Relaxed surfaces of ZnSnPSb (I212121)

Miller indices refer to the conventional cell with roughly a = 6.0 Å, b = 6.0 Å, c = 11.9 Å. A slab's termination, or an adsorbate's site, needn't be the most stable one. Unless it was free, the lattice is the bulk crystal's, which may come from another functional.

A (001) slab (12 P, 12 Sb, 12 Sn and 12 Zn atoms), relaxed in r2SCAN+rVV10:
48
Lattice="5.9594 0 0 0 11.8368 0 0 0 32.2842" pbc="T T F"
Sb 4.998 6.335 7.039
Sb 0.9 8.541 7.049
Sn 2.957 7.44 8.676
Sn 3.68 0.799 8.931
Zn 5.734 4.857 9.044
Zn 0.208 10.032 9.064
P 4.514 3.026 10
P 1.435 11.831 10.076
P 1.515 5.918 10.19
P 4.413 8.936 10.21
Zn 5.942 1.504 11.273
Zn 5.92 7.396 11.341
Sn 2.989 4.387 11.572
Sn 2.876 10.36 11.654
Sb 4.454 0.275 13.111
Sb 1.429 2.692 13.116
Sb 4.458 6.14 13.132
Sb 1.389 8.614 13.184
Sn 5.941 4.438 14.734
Sn 5.896 10.373 14.742
Zn 2.936 1.476 14.878
Zn 2.959 7.393 14.878
P 1.536 0 16.142
P 4.339 2.96 16.131
P 1.563 5.918 16.142
P 4.339 8.876 16.153
Zn 2.959 4.444 17.406
Zn 2.936 10.361 17.406
Sn 5.896 1.464 17.542
Sn 5.941 7.399 17.55
Sb 1.389 3.223 19.101
Sb 4.458 5.697 19.152
Sb 1.429 9.145 19.168
Sb 4.454 11.562 19.173
Sn 2.876 1.477 20.63
Sn 2.989 7.449 20.712
Zn 5.92 4.441 20.944
Zn 5.942 10.333 21.011
P 4.413 2.901 22.074
P 1.515 5.919 22.094
P 1.435 0.006 22.208
P 4.514 8.811 22.284
Zn 0.208 1.804 23.221
Zn 5.734 6.98 23.24
Sn 3.68 11.037 23.354
Sn 2.957 4.397 23.608
Sb 0.9 3.296 25.235
Sb 4.998 5.502 25.246

A (001) slab (12 P, 12 Sb, 12 Sn and 12 Zn atoms), relaxed in r2SCAN+rVV10 with the first 24 atoms held:
48
Lattice="8.3989 0 0 0.0579 8.3987 0 0 0 30.6965" pbc="T T F"
Sb 3.336 2.984 11.554
Sb 7.206 3.315 11.554
Sb 7.564 7.183 11.554
Sb 3.036 7.515 11.554
Sn 1.072 3.15 13.141
Sn 5.3 7.349 13.141
Zn 5.271 3.15 13.304
Zn 1.101 7.349 13.304
P 1.001 0.994 14.554
P 5.313 1.106 14.554
P 5.229 5.193 14.554
P 1.143 5.305 14.554
Zn 7.356 1.05 15.804
Zn 3.186 5.249 15.804
Sn 3.157 1.05 15.967
Sn 7.385 5.249 15.967
Sb 7.535 2.984 17.555
Sb 3.007 3.315 17.555
Sb 3.365 7.183 17.555
Sb 7.235 7.515 17.555
Sn 5.271 3.15 19.143
Sn 1.101 7.349 19.143
Zn 1.072 3.15 19.306
Zn 5.3 7.349 19.306
Sn 5.773 3.099 6.81
Sn 0.058 7.248 7.576
Zn 8.345 3.065 7.702
Zn 5.632 7.323 7.928
P 1.055 5.092 8.437
P 1.019 1.027 8.516
P 5.17 1.103 8.501
P 5.296 5.149 8.493
Zn 3.104 1.052 9.767
Zn 7.337 5.243 9.781
Sn 3.169 5.238 9.929
Sn 7.261 1.046 10.004
P 5.185 0.951 20.535
P 1.128 1.149 20.536
P 1.016 5.15 20.535
P 5.354 5.349 20.536
Zn 3.157 1.055 21.844
Zn 7.385 5.249 21.842
Sn 7.356 1.051 21.979
Sn 3.185 5.249 21.981
Sb 3.852 3.01 23.661
Sb 6.69 3.291 23.658
Sb 8.079 7.208 23.658
Sb 2.517 7.492 23.657

A (101) slab (12 P, 12 Sb, 12 Sn and 12 Zn atoms), relaxed in r2SCAN+rVV10 with the first 22 atoms held:
48
Lattice="7.3248 0 0 -2.5427 10.8278 0 0 0 29.7372" pbc="T T F"
Zn 3.228 3.427 11.922
Zn -1.706 8.841 11.922
Sb 6.624 0.054 12.478
Sb 1.691 5.468 12.478
Zn -0.853 5.229 13.034
Zn 1.538 10.643 13.034
P 3.08 1.875 13.741
P 5.471 7.288 13.741
Sn 0.687 1.314 14.518
Sn 3.078 6.728 14.518
Sb -0.528 3.724 15.147
Sb 1.863 9.138 15.147
Sn 4.197 2.999 15.775
Sn -0.736 8.413 15.775
P 2.999 5.145 16.552
P -1.935 10.559 16.552
Zn 0.803 4.498 17.259
Zn 3.194 9.912 17.259
Sb 4.2 1.125 17.815
Sb -0.734 6.539 17.815
Zn 1.656 0.886 18.371
Zn 4.047 6.3 18.371
Sb 4.538 3.681 7.159
Sb -1.588 9.187 7.403
Zn 6.548 0.156 7.739
Zn 2.207 4.454 8.215
P 0.706 6.254 8.315
P 4.906 1.486 8.527
Sn 2.674 0.014 9.135
Sn 5.729 5.4 9.096
Sb 4.51 7.898 9.67
Sb 1.731 2.525 9.865
Sn 1.72 7.348 10.374
Sn 6.435 2.051 10.585
P 0.507 9.459 11.24
P 5.354 4.175 11.3
P 0.762 2.971 19.038
P 3.156 8.386 19.037
Sn 5.728 2.407 19.79
Sn 0.797 7.818 19.786
Sb -0.786 10.07 20.445
Sb 4.142 4.658 20.452
Sn 1.587 3.741 21.472
Sn 3.984 9.161 21.466
Zn 3.712 0.34 21.579
Zn -1.223 5.751 21.58
P 5.856 0.896 21.83
P 0.921 6.309 21.827

A (011) slab (6 P, 6 Sb, 6 Sn and 6 Zn atoms), relaxed in r2SCAN+rVV10 with the first 10 atoms held:
24
Lattice="5.9594 0 0 2.9797 6.6913 0 0 0 29.4303" pbc="T T F"
Zn 2.98 4.842 11.674
P 7.529 6.617 12.448
Zn 5.959 1.702 13.222
Sb 4.47 3.823 13.566
Sn 5.959 6.004 14.4
P 1.41 1.235 15.102
Sn 2.98 3.156 15.804
Sb 7.449 5.338 16.639
Zn 5.959 0.768 16.982
P 4.549 2.543 17.756
P 1.887 3.517 7.249
Sb 3.765 1.796 7.762
Zn 3.056 5.022 8.415
Sn 5.937 3.294 9.049
P 4.642 5.369 9.954
Sn 3.151 0.725 10.412
Sb 1.454 2.705 11.336
Zn 5.795 4.433 18.495
Sb 4.282 6.49 19.047
Sn 3.006 1.895 19.72
P 7.479 3.962 20.142
Zn 6.022 2.768 21.383
Sn 3.051 5.642 21.537
Sb 4.223 1.213 22.174

A (121) slab (8 P, 8 Sb, 8 Sn and 8 Zn atoms), relaxed in r2SCAN+rVV10 with the first 12 atoms held:
32
Lattice="7.3248 0 0 -0.0852 11.1657 0 0 0 24.532" pbc="T T F"
Zn 3.261 3.463 10.448
Sb 0.717 2.861 10.513
Zn 1.604 7.718 10.987
P 6.733 6.851 11.399
Sn 0.72 0.361 11.707
Sb 5.36 10.714 12.216
Sn 6.655 4.443 12.316
P 4.261 3.535 12.624
Zn 5.685 8.252 13.036
Sb 3.141 7.651 13.101
Zn 4.114 1.341 13.575
P 1.918 0.475 13.987
P 6.511 5.268 7.623
Sn 1.154 6.831 7.635
Sb 5.334 9.34 7.642
Zn 0.4 9.516 8.485
P 4.061 2.154 8.684
Zn 6.08 3.244 8.769
Sn 5.423 6.926 9.155
Sb 2.898 5.868 9.544
Sn 4.255 11.029 9.636
P 1.883 9.968 10.153
Sn 3.136 5.167 14.299
Sb 0.512 4.267 14.894
Sn 1.871 9.232 14.951
Zn 0.204 1.617 15.082
P 6.826 8.347 15.133
Zn 6.282 6.186 15.747
Sb 5.226 1.388 16.194
Sn 5.219 9.852 16.286
P 4.178 5.772 16.585
Sb 3.271 8.057 17.275

A (103) slab (16 P, 16 Sb, 16 Sn and 16 Zn atoms), relaxed in r2SCAN+rVV10:
64
Lattice="5.9184 0 0 0 21.5336 0 0 0 27.567" pbc="T T F"
Sb 3.669 0.535 7.42
P 5.767 15.996 7.853
P 2.998 5.107 7.969
Sn 4.394 3.038 8.322
Sb 2.908 9.602 8.268
Sn 0.755 13.611 8.331
Zn 0.708 18.013 8.561
Sb 5.9 20.628 8.635
Zn 3.931 7.202 8.665
Zn 1.804 0.862 9.466
Zn 4.353 11.417 9.471
P 3.025 13.482 9.533
Sn 4.228 15.715 9.835
P 0.336 2.706 9.961
Sn 1.586 4.917 10.087
Sb 2.671 18.01 10.356
Sb 5.814 7.085 10.478
Sn 1.691 9.214 10.748
Sn 4.543 20.008 11.028
P 0.097 11.215 11.156
P 3.047 0.483 11.433
Zn 1.47 13.164 11.367
Zn 4.555 2.335 11.682
Sb 0.174 15.421 11.92
Sb 3.319 4.589 12.222
Zn 1.509 17.568 12.67
Zn 4.617 6.802 12.803
P 3.077 8.649 12.896
P 0.042 19.412 13.081
Sn 4.538 10.732 13.202
Sn 1.537 21.484 13.432
Sb 2.804 12.897 13.6
Sb 5.764 2.086 13.967
Sn 4.497 15.033 14.135
Sn 1.579 4.251 14.366
P 3.002 17.105 14.486
P 0.118 6.335 14.671
Zn 1.658 8.181 14.764
Zn 4.468 18.949 14.897
Sb 0.359 10.394 15.345
Sb 3.133 21.096 15.647
Zn 1.596 12.648 15.885
P 0.088 14.5 16.134
Zn 4.429 1.82 16.2
P 3.056 3.768 16.411
Sn 1.584 16.509 16.539
Sn 4.65 5.769 16.819
Sb 2.855 7.898 17.089
Sb 5.63 18.507 17.211
Sn 4.545 10.066 17.48
P 3.295 12.277 17.606
Sn 1.269 20.802 17.732
P 0.066 1.501 18.034
Zn 1.393 3.566 18.096
Zn 4.763 14.122 18.101
Zn 0.972 7.781 18.902
Sb 2.941 15.889 18.932
Zn 3.667 18.503 19.006
Sn 3.714 1.373 19.237
Sn 1.434 11.945 19.245
Sb 5.867 5.381 19.299
P 0.039 9.876 19.598
P 2.808 20.521 19.714
Sb 0.71 14.449 20.147
